Relaxed surfaces of Na2CdSe2 (Ibam)

Miller indices refer to the conventional cell with roughly a = 7.0 Å, b = 11.4 Å, c = 6.7 Å. A slab's termination, or an adsorbate's site, needn't be the most stable one. Unless it was free, the lattice is the bulk crystal's, which may come from another functional.

A (101) slab (6 Cd, 12 Na and 12 Se atoms), relaxed in r2SCAN+rVV10 with the first 10 atoms held:
30
Lattice="7.4182 0 0 -1.3042 7.3026 0 0 0 27.6614" pbc="T T F"
Na 0.03 2.445 12.141
Se 5.002 3.857 12.576
Cd 5.437 6.494 12.648
Se 1.842 0.082 12.72
Na 2.358 5.225 13.155
Na 3.756 2.077 14.507
Se 4.272 7.22 14.942
Cd 0.677 0.809 15.013
Se 1.112 3.446 15.085
Na 6.084 4.857 15.52
Se 2.011 0.526 7.523
Na 3.183 6.49 7.713
Se 5.133 4.22 7.881
Cd 3.12 2.679 8.018
Na -0.2 2.19 8.5
Na -0.201 6.163 9.634
Se 1.624 3.929 10.123
Se 5.822 0.228 10.344
Cd 4.128 4.845 10.251
Na 3.451 1.678 11.033
Na 2.663 5.625 16.628
Se 0.292 7.074 17.318
Cd 1.986 2.457 17.41
Se 4.49 3.374 17.539
Na 6.315 1.14 18.027
Na 6.314 5.113 19.162
Cd 2.994 4.624 19.644
Se 0.981 3.083 19.78
Na 2.931 0.813 19.948
Se 4.103 6.777 20.138

A (211) slab (8 Cd, 16 Na and 16 Se atoms), relaxed in r2SCAN+rVV10 with the first 18 atoms held:
40
Lattice="7.4182 0 0 1.4046 11.5513 0 0 0 25.8874" pbc="T T F"
Cd 2.032 3.667 10.7
Na 1.374 10.012 11
Na 6.465 7.061 11.214
Se 3.82 8.546 11.181
Se 1.597 1.232 11.715
Na 6.371 2.717 11.682
Na 5.448 11.317 11.896
Cd 3.386 6.112 12.196
Se 0.866 5.269 12.495
Se 7.26 9.399 13.392
Cd 4.74 8.556 13.691
Na 2.678 3.35 13.991
Na 0.351 0.399 14.205
Se 5.124 1.884 14.172
Se 4.306 6.121 14.706
Na 1.661 7.606 14.673
Na 6.752 4.655 14.887
Cd 6.095 11.001 15.187
Se 3.237 11.063 7.387
Cd 8.464 9.95 7.919
Na 3.639 1.885 8.158
Se 1.302 3.618 8.173
Na 6.429 5.156 8.239
Se 7.429 7.76 8.59
Na 5.185 9.566 8.812
Na 2.47 6.384 9.038
Cd 0.675 1.204 9.092
Se 5.614 0.273 9.411
Se 4.572 4.569 10.35
Se 3.555 10.098 15.537
Se 1.108 2.843 16.477
Cd 6.046 1.912 16.795
Na 5.656 8.284 16.849
Na 2.942 5.101 17.075
Se 8.115 6.908 17.298
Na 1.697 9.511 17.649
Na 3.083 1.232 17.729
Se 6.824 11.049 17.715
Cd 7.08 4.718 17.969
Se 4.889 3.605 18.5
